Relaxed structures: Pm-3m MgPd(100) on P4/nmm Ba2OTe(001)

13 cells of MgPd(100) on 5 of Ba2OTe(001), with [02-3] along [120]; the film is strained by −0.5% and −0.5% in the plane and +0.9% along its normal. The learned potential PET-MAD placed the film on the substrate, for up to three pairs of terminations. DFT then relaxed up to 6 Å on each side of the interface, with the rest of the substrate held and the rest of the film rigid, and the same atoms of each slab alone.

The interface (40 Ba, 52 Mg, 20 O, 52 Pd and 20 Te atoms), relaxed in r2SCAN+rVV10:
184
Lattice="5.0417 10.0835 0 -10.0835 5.0417 0 0 0 43.2" pbc="T T F"
Ba -5.038 2.524 6.721
Ba 0.003 2.524 6.721
Ba -5.038 7.565 6.721
Ba 0.003 7.565 6.721
Ba -5.038 12.607 6.721
Te -7.561 5.045 7.043
Te -2.519 5.045 7.043
Te 2.523 5.045 7.043
Te -2.519 10.087 7.043
Te 2.523 10.087 7.043
O -5.037 2.526 9.102
O 0.005 2.526 9.102
O -5.037 7.567 9.102
O 0.005 7.567 9.102
O -5.037 12.609 9.102
Ba -2.528 2.521 10.003
Ba -5.048 5.042 10.008
Ba -0.006 5.042 10.008
Ba -7.57 7.563 10.003
Ba -2.528 7.563 10.003
Ba 2.514 7.563 10.003
Ba -5.048 10.083 10.008
Ba -0.006 10.083 10.008
Ba 5.036 10.083 10.008
Ba -2.528 12.605 10.003
O -7.563 5.042 10.884
O -2.521 5.042 10.884
O 2.521 5.042 10.884
O -2.521 10.084 10.884
O 2.521 10.084 10.884
Te -5.042 2.521 12.969
Te 0 2.521 12.969
Te -5.042 7.563 12.969
Te 0 7.563 12.969
Te -5.042 12.604 12.969
Ba -7.563 5.042 13.323
Ba -2.521 5.042 13.323
Ba 2.521 5.042 13.323
Ba -2.521 10.084 13.323
Ba 2.521 10.084 13.323
Ba -5.042 2.521 16.637
Ba 0 2.521 16.637
Ba -5.042 7.563 16.637
Ba 0 7.563 16.637
Ba -5.042 12.604 16.637
Te -7.563 5.042 16.991
Te -2.521 5.042 16.991
Te 2.521 5.042 16.991
Te -2.521 10.084 16.991
Te 2.521 10.084 16.991
O -5.042 2.521 19.076
O 0 2.521 19.076
O -5.042 7.563 19.076
O 0 7.563 19.076
O -5.042 12.604 19.076
Ba -0.007 0.003 19.949
Ba -5.039 5.044 19.947
Ba -0.01 5.022 19.912
Ba -2.543 7.572 19.917
Ba 2.538 7.559 19.914
Ba 0.004 10.103 19.921
Ba -2.522 12.601 19.944
Ba -2.522 2.522 19.991
Ba -7.563 7.569 19.953
Ba -5.047 10.083 19.99
O -7.57 5.04 20.76
O -2.495 5.075 20.785
O 2.482 5.078 20.791
O 2.491 10.049 20.794
O -2.493 10.062 20.787
Te -5.055 7.583 22.943
Te -5.026 2.536 22.986
Te -0.028 2.519 22.969
Te -5.036 12.58 23.021
Ba -7.554 5.04 23.197
Ba -2.571 5.094 23.247
Ba 2.455 5.003 23.253
Ba 2.567 10.044 23.259
Ba -2.491 10.14 23.251
Te -0.021 7.593 23.651
Pd 0.84 2.766 25.6
Pd -4.933 6.758 25.586
Pd 1.99 7.172 25.649
Pd -2.102 8.096 25.648
Pd 0.405 9.694 25.639
Pd -0.963 12.505 25.587
Pd -5.278 13.612 25.605
Pd -1.734 1.401 25.715
Pd -3.451 3.797 25.718
Pd -0.522 5.601 25.657
Pd -6.313 9.332 25.743
Pd -3.922 11.052 25.684
Pd -7.657 5.153 25.925
Mg 1.538 4.919 27.12
Mg -2.799 6.037 27.106
Mg -4.232 8.795 27.141
Mg 2.658 9.253 27.115
Mg -1.678 10.376 27.097
Mg 0.272 0.665 27.188
Mg -1.204 3.469 27.151
Mg -5.472 4.563 27.156
Mg -7.053 7.304 27.177
Mg -0.058 7.653 27.23
Mg -5.964 11.566 27.16
Mg 1.067 11.82 27.152
Mg -3.154 13.046 27.163
Pd -1.82 1.288 28.74
Pd 0.897 2.812 28.725
Pd -3.371 3.93 28.729
Pd -0.629 5.522 28.734
Pd -4.904 6.688 28.714
Pd 2.065 7.089 28.739
Pd -2.194 8.209 28.73
Pd -6.426 9.4 28.738
Pd 0.489 9.78 28.736
Pd -3.784 10.95 28.727
Pd -1.034 12.491 28.714
Pd -5.308 13.66 28.727
Pd -7.631 5.13 28.769
Mg -5.491 4.547 30.347
Mg 1.498 4.939 30.341
Mg -2.781 6.085 30.337
Mg 2.643 9.216 30.34
Mg -1.634 10.364 30.337
Mg 0.313 0.675 30.354
Mg -1.23 3.394 30.354
Mg -7.043 7.27 30.351
Mg -0.068 7.651 30.36
Mg -4.323 8.811 30.352
Mg -5.889 11.534 30.357
Mg 1.088 11.912 30.355
Mg -3.171 13.074 30.35
Pd -1.813 1.253 31.934
Pd 0.902 2.804 31.934
Pd -3.364 3.967 31.934
Pd -7.63 5.131 31.934
Pd -0.649 5.519 31.934
Pd -4.916 6.682 31.934
Pd 2.065 7.07 31.934
Pd -2.201 8.233 31.934
Pd -6.467 9.397 31.934
Pd 0.514 9.785 31.934
Pd -3.752 10.948 31.934
Pd -1.037 12.5 31.934
Pd -5.303 13.663 31.934
Mg 0.32 0.671 33.499
Mg -1.231 3.386 33.499
Mg -5.497 4.549 33.499
Mg 1.484 4.937 33.499
Mg -2.783 6.101 33.499
Mg -7.049 7.264 33.499
Mg -0.068 7.652 33.499
Mg -4.334 8.815 33.499
Mg 2.647 9.203 33.499
Mg -1.619 10.367 33.499
Mg -5.885 11.53 33.499
Mg 1.096 11.918 33.499
Mg -3.17 13.081 33.499
Pd -1.814 1.254 35.121
Pd 0.901 2.805 35.121
Pd -3.365 3.968 35.121
Pd -7.631 5.132 35.121
Pd -0.65 5.52 35.121
Pd -4.917 6.683 35.121
Pd 2.064 7.071 35.121
Pd -2.202 8.234 35.121
Pd -6.468 9.398 35.121
Pd 0.513 9.786 35.121
Pd -3.753 10.949 35.121
Pd -1.038 12.5 35.121
Pd -5.304 13.664 35.121
Mg 0.315 0.673 36.597
Mg -1.236 3.388 36.597
Mg -5.502 4.552 36.597
Mg 1.479 4.939 36.597
Mg -2.787 6.103 36.597
Mg -7.053 7.266 36.597
Mg -0.072 7.654 36.597
Mg -4.338 8.818 36.597
Mg 2.642 9.206 36.597
Mg -1.624 10.369 36.597
Mg -5.89 11.532 36.597
Mg 1.091 11.92 36.597
Mg -3.175 13.084 36.597

The strained slab of Pm-3m MgPd(100) alone (52 Mg and 52 Pd atoms), relaxed in r2SCAN+rVV10:
104
Lattice="5.0417 10.0835 0 -10.0835 5.0417 0 0 0 24" pbc="T T F"
Pd -1.813 1.258 6.506
Pd 0.898 2.807 6.506
Pd -3.363 3.97 6.506
Pd -7.633 5.132 6.506
Pd -0.651 5.52 6.506
Pd -4.915 6.685 6.506
Pd 2.065 7.072 6.506
Pd -2.203 8.236 6.506
Pd -6.468 9.401 6.506
Pd 0.512 9.789 6.506
Pd -3.753 10.95 6.506
Pd -1.039 12.5 6.506
Pd -5.303 13.666 6.506
Mg 0.319 0.673 7.932
Mg -1.232 3.389 7.933
Mg -5.498 4.551 7.928
Mg 1.482 4.939 7.931
Mg -2.783 6.103 7.932
Mg -7.05 7.266 7.929
Mg -0.069 7.654 7.929
Mg -4.335 8.818 7.932
Mg 2.646 9.206 7.929
Mg -1.621 10.368 7.931
Mg -5.886 11.533 7.931
Mg 1.095 11.921 7.93
Mg -3.171 13.083 7.931
Pd -1.814 1.254 9.549
Pd 0.902 2.806 9.549
Pd -3.366 3.97 9.55
Pd -7.631 5.133 9.548
Pd -0.65 5.522 9.55
Pd -4.917 6.684 9.549
Pd 2.064 7.073 9.548
Pd -2.201 8.236 9.549
Pd -6.468 9.399 9.549
Pd 0.513 9.787 9.548
Pd -3.753 10.951 9.55
Pd -1.038 12.503 9.549
Pd -5.305 13.665 9.549
Mg 0.319 0.673 11.145
Mg -1.232 3.388 11.146
Mg -5.498 4.552 11.146
Mg 1.483 4.94 11.146
Mg -2.784 6.103 11.146
Mg -7.049 7.266 11.145
Mg -0.068 7.655 11.146
Mg -4.335 8.817 11.146
Mg 2.646 9.205 11.145
Mg -1.62 10.369 11.145
Mg -5.886 11.532 11.146
Mg 1.095 11.92 11.146
Mg -3.171 13.084 11.145
Pd -1.814 1.255 12.736
Pd 0.901 2.806 12.736
Pd -3.365 3.97 12.736
Pd -7.631 5.133 12.736
Pd -0.65 5.521 12.736
Pd -4.916 6.684 12.736
Pd 2.064 7.072 12.736
Pd -2.202 8.236 12.736
Pd -6.468 9.399 12.736
Pd 0.513 9.787 12.736
Pd -3.753 10.951 12.736
Pd -1.038 12.502 12.736
Pd -5.304 13.665 12.736
Mg 0.319 0.673 14.302
Mg -1.232 3.388 14.302
Mg -5.498 4.552 14.302
Mg 1.483 4.939 14.302
Mg -2.783 6.103 14.302
Mg -7.05 7.266 14.302
Mg -0.069 7.654 14.302
Mg -4.335 8.818 14.302
Mg 2.646 9.206 14.302
Mg -1.62 10.369 14.302
Mg -5.886 11.532 14.302
Mg 1.095 11.92 14.302
Mg -3.171 13.084 14.302
Pd -1.815 1.256 15.923
Pd 0.9 2.807 15.923
Pd -3.366 3.971 15.923
Pd -7.632 5.134 15.923
Pd -0.651 5.522 15.923
Pd -4.917 6.685 15.923
Pd 2.063 7.073 15.923
Pd -2.203 8.237 15.923
Pd -6.469 9.4 15.923
Pd 0.512 9.788 15.923
Pd -3.754 10.951 15.923
Pd -1.039 12.503 15.923
Pd -5.305 13.666 15.923
Mg 0.315 0.676 17.399
Mg -1.237 3.39 17.399
Mg -5.503 4.554 17.399
Mg 1.478 4.942 17.399
Mg -2.788 6.105 17.399
Mg -7.054 7.269 17.399
Mg -0.073 7.656 17.399
Mg -4.339 8.82 17.399
Mg 2.642 9.208 17.399
Mg -1.624 10.371 17.399
Mg -5.891 11.535 17.399
Mg 1.09 11.923 17.399
Mg -3.176 13.086 17.399

The interface (40 Ba, 52 Mg, 20 O, 52 Pd and 20 Te atoms), relaxed in r2SCAN+rVV10:
184
Lattice="5.0417 10.0835 0 -10.0835 5.0417 0 0 0 44.8" pbc="T T F"
Ba -5.038 2.524 7.208
Ba 0.003 2.524 7.208
Ba -5.038 7.565 7.208
Ba 0.003 7.565 7.208
Ba -5.038 12.607 7.208
Te -7.561 5.045 7.53
Te -2.519 5.045 7.53
Te 2.523 5.045 7.53
Te -2.519 10.087 7.53
Te 2.523 10.087 7.53
O -5.037 2.526 9.588
O 0.005 2.526 9.588
O -5.037 7.567 9.588
O 0.005 7.567 9.588
O -5.037 12.609 9.588
Ba -2.528 2.521 10.49
Ba -5.048 5.042 10.494
Ba -0.006 5.042 10.494
Ba -7.57 7.563 10.49
Ba -2.528 7.563 10.49
Ba 2.514 7.563 10.49
Ba -5.048 10.083 10.494
Ba -0.006 10.083 10.494
Ba 5.036 10.083 10.494
Ba -2.528 12.605 10.49
O -7.563 5.042 11.371
O -2.521 5.042 11.371
O 2.521 5.042 11.371
O -2.521 10.084 11.371
O 2.521 10.084 11.371
Te -5.042 2.521 13.456
Te 0 2.521 13.456
Te -5.042 7.563 13.456
Te 0 7.563 13.456
Te -5.042 12.604 13.456
Ba -7.563 5.042 13.81
Ba -2.521 5.042 13.81
Ba 2.521 5.042 13.81
Ba -2.521 10.084 13.81
Ba 2.521 10.084 13.81
Ba -5.042 2.521 17.124
Ba 0 2.521 17.124
Ba -5.042 7.563 17.124
Ba 0 7.563 17.124
Ba -5.042 12.604 17.124
Te -7.563 5.042 17.478
Te -2.521 5.042 17.478
Te 2.521 5.042 17.478
Te -2.521 10.084 17.478
Te 2.521 10.084 17.478
O -5.042 2.521 19.563
O 0 2.521 19.563
O -5.042 7.563 19.563
O 0 7.563 19.563
O -5.042 12.604 19.563
Ba -0.001 0 20.431
Ba -5.04 5.04 20.422
Ba -0.015 5.04 20.432
Ba -7.563 7.567 20.425
Ba -2.522 7.571 20.435
Ba 2.52 7.55 20.423
Ba -5.038 10.082 20.45
Ba 0.006 10.084 20.43
Ba -2.522 12.602 20.434
Ba -2.521 2.514 20.451
O -7.557 5.045 21.294
O -2.534 5.046 21.291
O 2.511 5.038 21.291
O -2.509 10.088 21.292
O 2.524 10.062 21.291
Te -5 2.507 23.433
Te -0.052 2.506 23.417
Te -0.023 7.541 23.405
Te -5.036 7.627 23.429
Te -5.01 12.575 23.438
Ba 2.495 5.026 23.693
Ba -7.558 5.051 23.695
Ba -2.544 5.059 23.695
Ba 2.531 10.046 23.695
Ba -2.49 10.095 23.698
Mg -0.317 7.431 26.637
Mg -4.598 8.532 26.733
Mg 0.784 11.699 26.775
Mg -3.448 12.82 26.845
Mg 0.046 0.446 26.912
Mg -1.443 3.148 26.852
Mg -5.722 4.325 26.924
Mg -6.142 11.348 26.887
Mg 1.22 4.677 27.008
Mg -3.065 5.859 27.034
Mg -7.324 7.051 26.951
Mg 2.405 8.957 27.027
Mg -1.878 10.145 27.053
Pd -2.091 1.061 28.343
Pd -7.901 4.877 28.332
Pd -6.675 9.168 28.349
Pd -3.615 3.686 28.375
Pd -0.894 5.31 28.356
Pd -5.188 6.472 28.421
Pd 1.774 6.84 28.371
Pd -2.453 7.99 28.351
Pd 0.255 9.538 28.361
Pd -4.051 10.7 28.355
Pd -1.293 12.29 28.4
Pd -5.538 13.429 28.435
Pd 0.63 2.557 28.458
Mg 0.051 0.436 30.046
Mg -1.492 3.168 30.035
Mg -5.755 4.319 30.038
Mg -7.308 7.029 30.048
Mg -0.334 7.425 30.002
Mg -4.577 8.581 30.019
Mg -6.158 11.299 30.034
Mg 0.826 11.67 30.02
Mg -3.427 12.834 30.031
Mg 1.237 4.707 30.052
Mg -3.039 5.859 30.054
Mg 2.384 8.978 30.053
Mg -1.886 10.131 30.055
Pd 0.642 2.57 31.596
Pd -3.625 3.725 31.587
Pd -7.892 4.892 31.584
Pd -0.903 5.293 31.587
Pd -5.175 6.45 31.592
Pd 1.798 6.841 31.588
Pd -2.457 7.997 31.588
Pd -6.716 9.163 31.586
Pd 0.251 9.548 31.588
Pd -4.02 10.711 31.587
Pd 2.963 11.112 31.586
Pd -1.298 12.268 31.59
Pd -5.561 13.429 31.593
Mg 0.06 0.437 33.198
Mg -1.492 3.152 33.198
Mg -5.758 4.316 33.198
Mg 1.223 4.703 33.198
Mg -3.043 5.867 33.198
Mg -7.309 7.03 33.198
Mg -0.328 7.418 33.198
Mg -4.594 8.582 33.198
Mg 2.387 8.969 33.198
Mg -1.88 10.133 33.198
Mg -6.146 11.296 33.198
Mg 0.835 11.684 33.198
Mg -3.431 12.848 33.198
Pd 0.643 2.571 34.742
Pd -3.623 3.735 34.742
Pd -7.889 4.898 34.742
Pd -0.908 5.286 34.742
Pd -5.174 6.45 34.742
Pd 1.807 6.838 34.742
Pd -2.459 8.001 34.742
Pd -6.726 9.164 34.742
Pd 0.255 9.552 34.742
Pd -4.011 10.716 34.742
Pd 2.97 11.104 34.742
Pd -1.296 12.267 34.742
Pd -5.562 13.431 34.742
Mg 0.059 0.437 36.358
Mg -1.492 3.152 36.358
Mg -5.758 4.315 36.358
Mg 1.223 4.703 36.358
Mg -3.043 5.866 36.358
Mg -7.31 7.03 36.358
Mg -0.329 7.418 36.358
Mg -4.595 8.581 36.358
Mg 2.386 8.969 36.358
Mg -1.88 10.133 36.358
Mg -6.146 11.296 36.358
Mg 0.835 11.684 36.358
Mg -3.431 12.847 36.358
Pd 0.64 2.571 37.769
Pd -3.626 3.734 37.769
Pd -7.892 4.897 37.769
Pd -0.911 5.285 37.769
Pd -5.177 6.449 37.769
Pd 1.804 6.837 37.769
Pd -2.462 8 37.769
Pd -6.728 9.164 37.769
Pd 0.252 9.551 37.769
Pd -4.014 10.715 37.769
Pd 2.967 11.103 37.769
Pd -1.299 12.266 37.769
Pd -5.565 13.43 37.769

The strained slab of Pm-3m MgPd(100) alone (52 Mg and 52 Pd atoms), relaxed in r2SCAN+rVV10:
104
Lattice="5.0417 10.0835 0 -10.0835 5.0417 0 0 0 24" pbc="T T F"
Mg 0.059 0.438 6.511
Mg -1.492 3.152 6.511
Mg -5.758 4.316 6.511
Mg 1.223 4.704 6.51
Mg -3.044 5.867 6.511
Mg -7.309 7.03 6.51
Mg -0.329 7.418 6.51
Mg -4.595 8.582 6.511
Mg 2.386 8.969 6.511
Mg -1.88 10.133 6.51
Mg -6.146 11.296 6.51
Mg 0.835 11.684 6.51
Mg -3.431 12.848 6.51
Pd 0.641 2.57 8.005
Pd -3.625 3.733 8.006
Pd -7.891 4.898 8.005
Pd -0.91 5.285 8.005
Pd -5.176 6.449 8.005
Pd 1.805 6.836 8.005
Pd -2.461 8 8.006
Pd -6.728 9.163 8.005
Pd 0.253 9.551 8.005
Pd -4.013 10.715 8.005
Pd 2.968 11.102 8.005
Pd -1.298 12.266 8.005
Pd -5.564 13.429 8.005
Mg 0.059 0.437 9.669
Mg -1.492 3.152 9.669
Mg -5.758 4.315 9.669
Mg 1.223 4.703 9.669
Mg -3.043 5.867 9.67
Mg -7.309 7.03 9.67
Mg -0.328 7.418 9.669
Mg -4.595 8.582 9.67
Mg 2.386 8.969 9.669
Mg -1.88 10.133 9.67
Mg -6.146 11.296 9.669
Mg 0.835 11.684 9.67
Mg -3.431 12.848 9.669
Pd 0.641 2.57 11.234
Pd -3.625 3.734 11.234
Pd -7.891 4.897 11.234
Pd -0.91 5.285 11.234
Pd -5.176 6.448 11.234
Pd 1.805 6.836 11.234
Pd -2.461 8 11.234
Pd -6.728 9.163 11.234
Pd 0.253 9.551 11.234
Pd -4.013 10.714 11.234
Pd 2.968 11.102 11.234
Pd -1.298 12.266 11.234
Pd -5.564 13.429 11.234
Mg 0.059 0.437 12.832
Mg -1.492 3.152 12.832
Mg -5.758 4.315 12.832
Mg 1.223 4.703 12.832
Mg -3.043 5.866 12.832
Mg -7.309 7.03 12.832
Mg -0.328 7.418 12.832
Mg -4.595 8.581 12.832
Mg 2.386 8.969 12.832
Mg -1.88 10.133 12.832
Mg -6.146 11.296 12.832
Mg 0.835 11.684 12.832
Mg -3.431 12.847 12.832
Pd 0.643 2.571 14.376
Pd -3.623 3.734 14.376
Pd -7.889 4.898 14.376
Pd -0.909 5.286 14.376
Pd -5.175 6.449 14.376
Pd 1.806 6.837 14.376
Pd -2.46 8.001 14.376
Pd -6.726 9.164 14.376
Pd 0.255 9.552 14.376
Pd -4.011 10.715 14.376
Pd 2.97 11.103 14.376
Pd -1.296 12.267 14.376
Pd -5.562 13.43 14.376
Mg 0.059 0.436 15.992
Mg -1.492 3.151 15.992
Mg -5.759 4.315 15.992
Mg 1.222 4.703 15.992
Mg -3.044 5.866 15.992
Mg -7.31 7.029 15.992
Mg -0.329 7.417 15.992
Mg -4.595 8.581 15.992
Mg 2.386 8.969 15.992
Mg -1.88 10.132 15.992
Mg -6.146 11.296 15.992
Mg 0.834 11.683 15.992
Mg -3.432 12.847 15.992
Pd 0.64 2.57 17.403
Pd -3.626 3.734 17.403
Pd -7.892 4.897 17.403
Pd -0.911 5.285 17.403
Pd -5.178 6.448 17.403
Pd 1.803 6.836 17.403
Pd -2.463 8 17.403
Pd -6.729 9.163 17.403
Pd 0.252 9.551 17.403
Pd -4.014 10.714 17.403
Pd 2.967 11.102 17.403
Pd -1.299 12.266 17.403
Pd -5.565 13.429 17.403
